Relaxed structures from a DFT study of an O vacancy near the interface of monoclinic HfO2(001) on amorphous SiO2

They can include metastable forms and reference structures, such as a clean host or a free molecule. Learned potentials proposed many of the starting structures, and made any amorphous part.

A periodic cell (Hf100O355Si78, charge +1, net moment 1 μB), relaxed in HSE06:
533
Lattice="11.5873 11.5557 0 -11.3424 11.5557 0 0 0 26.6217" pbc="T T T"
O -0.979 1.834 0.119
O 0.526 4.083 0.058
O 2.876 8.648 0.087
O -3.524 8.841 0.104
O 7.952 8.838 0.117
O -8.018 11.333 0.099
O 3.451 11.329 0.093
O -0.846 13.388 0.108
O 0.65 15.638 0.054
O 2.999 20.209 0.091
O 1.183 6.74 0.219
O 1.307 18.298 0.22
O -5.188 15.717 0.32
O 6.288 15.713 0.315
O -1.83 5.298 0.526
O 0.589 9.31 0.512
O -8.561 13.862 0.524
O 2.906 13.858 0.519
O -1.707 16.855 0.526
O 0.711 20.867 0.517
O -3.889 11.82 0.619
O 7.572 11.825 0.636
O -6.005 7.027 0.748
O 5.462 7.054 0.724
Hf -5.777 11.409 0.668
Hf 5.684 11.41 0.696
Hf 3.559 6.793 0.932
Hf 3.674 18.35 0.937
Hf -1.468 9.017 0.971
Hf -1.341 20.573 0.977
Hf 0.78 2.236 1.225
Hf 0.907 13.791 1.219
Hf -3.702 4.492 1.256
Hf -3.582 16.045 1.252
Hf -2.219 12.346 1.403
Hf 9.244 12.338 1.42
Hf -6.621 14.755 1.393
Hf 4.846 14.762 1.387
Hf 2.4 10.103 1.545
Hf 0.13 5.59 1.586
Hf -9.062 10.105 1.554
Hf 0.252 17.142 1.581
Hf -4.645 8.002 1.672
Hf 6.827 7.993 1.678
O 3.629 4.924 1.774
O -10.155 11.874 1.788
O 1.317 11.873 1.781
O -3.033 14.242 1.818
O 8.425 14.237 1.84
O 3.739 16.475 1.763
O -5.616 9.74 1.889
O 5.903 9.753 1.939
O -0.835 7.357 2.011
O -0.717 18.908 2.011
O -1.335 10.695 2.402
O 10.119 10.691 2.414
O -5.873 13.014 2.369
O 5.588 13.021 2.376
O 0.909 3.779 2.548
O -3.723 6.175 2.463
O 1.029 15.335 2.544
O -3.599 17.727 2.47
O -8.187 8.362 2.57
O 3.284 8.362 2.565
O -0.65 1.749 2.746
O -2.85 8.672 2.72
O 8.617 8.665 2.742
O -0.52 13.304 2.74
O 1.666 6.27 2.838
O -7.615 10.968 2.791
O 3.868 10.964 2.764
O -5.034 15.581 2.835
O 6.424 15.586 2.83
O 1.784 17.829 2.835
O -1.144 5.117 3.229
O -7.801 14.416 3.229
O 3.657 14.419 3.221
O -1.02 16.668 3.229
O 1.253 9.742 3.274
O -3.203 12.111 3.281
O 8.241 12.092 3.314
O 1.364 21.298 3.276
O -5.585 7.585 3.485
O 5.858 7.562 3.467
Hf 0.331 11.556 3.65
Hf 2.624 4.625 3.699
Hf -1.972 6.971 3.708
Hf 4.831 9.34 3.743
Hf -6.632 9.356 3.745
Hf -11.132 11.56 3.658
Hf -4.2 13.843 3.683
Hf 7.277 13.86 3.68
Hf 2.74 16.185 3.695
Hf -1.842 18.517 3.707
Hf -7.373 12.616 4.032
Hf 4.072 12.617 4.01
Hf 1.766 7.933 4.128
Hf -2.801 10.302 4.098
Hf 8.66 10.282 4.121
Hf 1.889 19.494 4.13
Hf -0.604 3.359 4.159
Hf -5.156 5.701 4.173
Hf -0.478 14.906 4.155
Hf -5.026 17.248 4.176
O -9.408 12.352 4.414
O 2.058 12.351 4.407
O -2.608 3.042 4.511
O 4.332 5.381 4.505
O -4.811 10.03 4.461
O -2.483 14.581 4.512
O 4.44 16.945 4.49
O -0.237 7.56 4.571
O 6.651 9.934 4.572
O -0.124 19.127 4.571
O -0.92 10.552 5.047
O 5.991 12.838 5.041
O -5.48 12.877 5.039
O 1.305 3.645 5.105
O -3.256 5.93 5.117
O 10.526 10.557 5.055
O 1.432 15.195 5.104
O -3.12 17.473 5.125
O -7.825 8.257 5.161
O 3.644 8.252 5.159
O -0.313 1.467 5.341
O 4.355 10.741 5.326
O -0.18 13.019 5.339
O 2.077 6.081 5.424
O -2.511 8.382 5.372
O -7.086 10.726 5.351
O -4.733 15.34 5.395
O 6.722 15.32 5.381
O 2.185 17.64 5.42
O -2.402 19.931 5.4
O 1.371 8.975 5.924
O -3.181 11.299 5.925
O -7.746 13.612 5.903
O 3.732 13.611 5.892
O 1.484 20.533 5.922
O -0.967 4.387 5.961
O -5.511 6.598 6.05
O 5.97 6.67 6.043
O 8.263 11.255 5.976
O -0.841 15.936 5.957
Hf 6.245 11.095 6.236
Hf 1.595 1.743 6.284
Hf -2.985 4.066 6.344
Hf -0.613 8.619 6.342
Hf -5.181 10.963 6.296
Hf 1.725 13.297 6.284
Hf -2.851 15.577 6.342
Hf -0.484 20.179 6.347
Hf 3.935 6.356 6.38
Hf 4.046 17.929 6.377
Hf 3.108 9.646 6.734
Hf -8.357 9.663 6.748
Hf -1.431 11.964 6.711
Hf 10.029 11.982 6.722
Hf -6.022 14.307 6.721
Hf 5.427 14.351 6.733
Hf 0.774 5.068 6.791
Hf -3.767 7.352 6.792
Hf 0.897 16.622 6.79
Hf -3.586 18.826 6.789
O -9.33 11.45 7.043
O -4.748 9.127 7.106
O 2.187 11.452 7.051
O -2.36 13.778 7.14
O 9.079 13.792 7.123
O 4.393 4.547 7.155
O -0.14 6.861 7.241
O 4.488 16.108 7.158
O -0.036 18.414 7.241
O -0.566 10.276 7.642
O 1.655 3.358 7.715
O -5.132 12.605 7.661
O 6.324 12.65 7.661
O 1.775 14.913 7.711
O -0.473 21.831 7.651
O -2.887 5.664 7.77
O -7.465 7.965 7.77
O 4.022 7.961 7.769
O -2.765 17.191 7.764
O 0.1 1.292 7.947
O 4.965 10.447 7.865
O -6.679 10.521 7.933
O 0.245 12.837 7.943
O 2.459 5.919 8.044
O -2.106 8.196 8.029
O -4.309 15.171 8
O 7.146 15.2 7.993
O 2.566 17.477 8.044
O -2.008 19.743 8.028
O 2.04 9.301 8.508
O -2.507 11.628 8.517
O 8.97 11.66 8.534
O -7.062 13.988 8.536
O 4.392 13.99 8.543
O 2.129 20.86 8.509
O -0.304 4.712 8.62
O -0.185 16.262 8.621
O -4.799 7.037 8.679
O 6.692 7.053 8.652
Hf -5.795 8.811 8.943
Hf -10.374 11.117 8.879
Hf 1.098 11.11 8.873
Hf -3.427 13.416 8.908
Hf 8.041 13.443 8.904
Hf 3.327 4.206 8.978
Hf 5.633 8.755 8.999
Hf 3.439 15.773 8.986
Hf -1.236 6.512 9.067
Hf -1.099 18.067 9.08
Hf 9.381 9.835 9.348
Hf -6.639 12.153 9.289
Hf 4.838 12.152 9.279
Hf 0.164 2.897 9.377
Hf -4.367 5.215 9.445
Hf -2.082 9.826 9.365
Hf 0.283 14.446 9.374
Hf -4.243 16.75 9.446
Hf 2.479 7.545 9.466
Hf 2.617 19.116 9.459
O 7.369 9.574 9.634
O -4.069 9.535 9.731
O -8.635 11.815 9.666
O 2.854 11.79 9.657
O -1.825 2.453 9.863
O 0.531 7.099 9.927
O -1.7 13.984 9.871
O -6.243 16.447 9.866
O 5.216 16.447 9.869
O 0.653 18.657 9.928
O -0.199 10.133 10.199
O 6.712 12.396 10.246
O -0.084 21.692 10.201
O 2.024 3.182 10.308
O -4.752 12.398 10.257
O 2.144 14.733 10.305
O -2.502 5.378 10.398
O -7.037 7.738 10.392
O 4.432 7.726 10.399
O -2.378 16.932 10.392
O 0.465 0.994 10.545
O -6.324 10.229 10.515
O 5.118 10.225 10.506
O 0.605 12.539 10.537
O -4.001 14.846 10.535
O 7.461 14.846 10.531
O 2.843 5.598 10.646
O 2.955 17.157 10.641
O -1.765 7.913 10.727
O -1.648 19.473 10.72
O 4.451 13.167 11.05
O 2.117 8.824 11.115
O -2.489 10.949 11.136
O 8.965 10.927 11.129
O -7.023 13.18 11.066
O 2.236 20.388 11.111
O -0.21 3.868 11.255
O -0.088 15.418 11.252
O -4.751 6.116 11.519
Hf -9.023 12.763 11.529
Hf 2.452 12.763 11.52
O -4.626 17.656 11.503
Hf -2.245 3.626 11.59
Hf -4.398 10.454 11.607
Hf 7.051 10.468 11.575
Hf -2.122 15.171 11.593
Hf 4.831 17.478 11.636
Hf 4.711 5.897 11.65
Hf 0.114 8.241 11.721
Hf 0.241 19.804 11.716
Hf -0.702 11.529 11.828
Hf 10.753 11.527 11.828
Hf -5.212 13.746 11.801
Hf 6.255 13.759 11.795
Hf -7.606 9.463 11.905
Hf 3.851 9.464 11.919
Hf 1.553 4.587 12.042
Hf 1.675 16.145 12.039
O 7.476 8.736 12.289
O -8.437 11.138 12.341
O 3.028 11.141 12.347
Hf -3.055 7.026 12.396
O -3.937 8.755 12.375
Hf -2.933 18.582 12.373
O -6.333 15.408 12.499
O 5.13 15.407 12.493
O 1.464 6.859 12.577
O 1.585 18.423 12.578
O -0.451 9.832 12.705
O -0.338 21.387 12.708
O 2.542 2.884 12.849
O -1.705 13.204 12.793
O 9.755 13.199 12.786
O 2.667 14.439 12.839
O -4.133 12.222 12.879
O 7.329 12.223 12.864
O -7.458 7.697 12.996
O 4.007 7.688 12.996
O -3.726 14.619 13.043
O 7.737 14.622 13.04
O -2.118 4.941 13.088
O -6.003 10.504 13.086
O 5.465 10.508 13.076
O -10.651 12.199 13.14
O 0.819 12.201 13.143
O -2.004 16.502 13.08
O -0.98 7.063 13.177
O -0.862 18.621 13.164
O 3.283 5.376 13.285
O 3.406 16.938 13.276
Si 4.118 14.655 13.546
Si 2.716 6.87 13.597
O -6.561 13.147 13.597
O 4.9 13.149 13.588
Si -3.091 13.254 13.649
Si 8.37 13.253 13.642
Si -7.348 14.652 13.552
O 0.582 16.327 13.648
Si 2.839 18.433 13.595
O 0.466 4.768 13.656
Si -0.882 5.575 13.943
Si -0.765 17.135 13.934
Si -6.306 11.601 14.239
Si 5.159 11.604 14.231
O 1.605 9.815 14.262
O -3.277 18.511 14.345
O 1.723 21.374 14.262
O -3.392 6.924 14.367
Si -10.636 11.28 14.462
Si 0.831 11.277 14.461
O 2.306 7.403 15.068
O -7.535 11.035 15.076
O -0.672 11.016 15.056
O 3.932 11.036 15.069
O 10.79 11.021 15.058
O -7.452 15.052 15.065
O 4.006 15.053 15.06
O 2.427 18.962 15.066
O -3.14 13.23 15.27
O 8.322 13.231 15.262
O -5.204 11.809 15.385
O 6.262 11.81 15.377
O -1.06 5.374 15.54
Si 1.616 8.797 15.538
O -2.494 9.101 15.549
O 8.963 9.115 15.548
O -0.943 16.934 15.531
Si 1.733 20.354 15.535
O -9.819 11.966 15.7
O 1.647 11.961 15.702
Si -3.235 7.659 15.776
Si -3.118 19.226 15.764
O 0.186 20.198 15.947
O 0.072 8.644 15.956
Si -1.109 9.769 16.008
Si -0.99 21.328 16.007
Si -4.45 12.943 16.238
Si 7.013 12.944 16.231
Si -8.564 11.125 16.3
Si 2.907 11.124 16.298
O -4.692 7.863 16.418
O 6.768 7.863 16.41
O -5.336 14.299 16.433
O 6.123 14.299 16.426
Si -6.732 15.137 16.495
Si 4.727 15.138 16.49
O -9.021 9.602 16.678
O 2.456 9.599 16.677
O 4.772 5.16 16.771
O 4.887 16.716 16.766
O -2.433 6.885 16.981
O -2.315 18.447 16.965
Si -1.21 5.84 17.078
Si -1.092 17.401 17.07
O -1.235 10.319 17.503
O 10.233 10.312 17.505
O -7.799 14.526 17.528
O 3.661 14.527 17.524
O 0.154 6.556 17.57
O -7.931 11.883 17.561
O 3.541 11.884 17.556
O 0.272 18.114 17.564
O -6.889 7.709 17.651
O 4.576 7.708 17.651
O -4.14 12.332 17.698
O 7.323 12.334 17.692
Si -5.381 8.316 17.788
Si 6.084 8.316 17.784
Si 4.2 6.15 17.925
O -5.149 9.901 17.882
O 6.32 9.901 17.875
Si 4.32 17.707 17.923
O 2.622 5.995 18.119
O 2.741 17.558 18.118
O -1.448 4.673 18.218
O -1.333 16.236 18.213
Si -8.264 13.247 18.377
Si 3.203 13.246 18.375
O 1.505 1.711 18.696
Si -4.432 11.083 18.72
Si 7.033 11.085 18.714
O 1.629 13.257 18.695
Si 1.203 6.362 18.774
Si 1.319 17.92 18.77
Si -1.4 10.584 19.072
Si 10.065 10.586 19.072
O -4.811 7.688 19.182
O 6.656 7.689 19.178
O 5.096 17.214 19.248
O 4.975 5.66 19.252
O -2.995 10.692 19.373
O 8.469 10.698 19.369
O -0.597 11.926 19.442
O 10.869 11.93 19.436
O 1.329 7.71 19.634
O 1.441 19.265 19.636
Si -0.752 4.374 19.685
O 0.656 5.173 19.719
O -7.369 13.274 19.701
O 4.099 13.279 19.698
Si -0.635 15.93 19.678
O 0.774 16.728 19.712
Si 0.388 1.466 19.847
Si 0.51 13.021 19.845
O -0.715 9.381 19.917
O -5.508 11.391 19.879
O 5.954 11.391 19.872
O -0.596 20.944 19.925
O -0.445 2.829 19.991
Si -5.327 6.427 20.049
Si 6.14 6.431 20.05
O -0.325 14.385 19.977
O -4.09 5.444 20.319
O -3.966 17.005 20.32
Si 0.727 8.913 20.496
O -9.645 10.115 20.461
O 1.819 10.12 20.456
Si 0.845 20.47 20.501
Si -6.523 12.336 20.695
Si 4.943 12.338 20.691
O -1.673 4.859 20.925
O -1.552 16.411 20.923
O -10.156 12.55 21.198
O 1.307 12.553 21.198
Si -3.14 5.008 21.548
O -6.007 6.82 21.476
O 5.46 6.826 21.477
O -5.516 13.27 21.527
O 5.953 13.266 21.528
Si -3.017 16.566 21.55
Si -9.268 11.231 21.586
Si 2.197 11.233 21.584
O -7.663 11.537 21.56
O 3.801 11.54 21.555
O 5.351 15.75 21.992
O -6.115 15.755 21.992
O 0.546 8.477 22.05
O -3.594 15.148 22.148
O 7.873 15.145 22.146
O 0.662 20.035 22.055
Si -5.094 14.558 22.377
Si 6.373 14.555 22.377
Si 5.033 5.705 22.562
Si 5.156 17.256 22.561
O -3.172 6.188 22.682
O -3.05 17.745 22.685
O -9.757 10.607 23.024
O 1.713 10.605 23.021
O 3.539 5.823 23.102
O 3.664 17.372 23.105
Si 0.747 9.329 23.407
Si 0.863 20.888 23.411
O -5.466 5.846 23.85
O -5.282 14.034 23.909
O 6.187 14.036 23.911
O -5.345 17.407 23.852
Si -4.069 6.609 23.979
O -0.686 9.805 23.959
Si -3.947 18.166 23.983
O -0.571 21.365 23.963
O -4.342 8.171 24.247
O 7.126 8.173 24.259
O -1.203 12.25 24.335
O 10.254 12.252 24.344
O -0.243 2.983 24.428
O 1.71 4.656 24.364
O -0.113 14.539 24.421
O 1.837 16.214 24.368
O -3.182 10.415 24.496
O 8.275 10.418 24.513
Si 3.215 5.167 24.554
O 1.334 8.403 24.595
O -7.815 12.993 24.596
O 3.659 12.992 24.593
Si 3.343 16.724 24.56
O 1.453 19.965 24.599
O -0.746 5.502 24.763
Si -1.655 10.762 24.801
Si 9.804 10.764 24.811
O -0.624 17.057 24.763
Si -6.535 13.989 24.902
Si 4.936 13.989 24.907
O -7.198 15.447 24.94
O 4.269 15.447 24.953
Si 0.331 4.353 25.068
Si 0.456 15.909 25.065
Si -0.379 1.613 25.22
Si -0.248 13.166 25.209
O -3.314 6.031 25.295
Si -4.187 9.414 25.288
Si 7.277 9.41 25.306
O -3.191 17.584 25.298
O 3.438 6.214 25.704
O -5.517 10.197 25.714
O -10.217 12.647 25.696
O 1.256 12.642 25.683
O 3.564 17.777 25.705
Si -1.779 6.21 25.774
O 5.947 10.184 25.75
Si -1.655 17.767 25.775
O -1.318 7.714 26.018
Si -8.578 12.661 25.989
Si 2.892 12.657 25.982
O -1.193 19.27 26.02
Si 1.378 8.216 26.191
Si 1.501 19.776 26.194
O -1.495 10.761 26.421
O 9.969 10.764 26.431
O -6.135 13.389 26.375
O 5.333 13.386 26.38
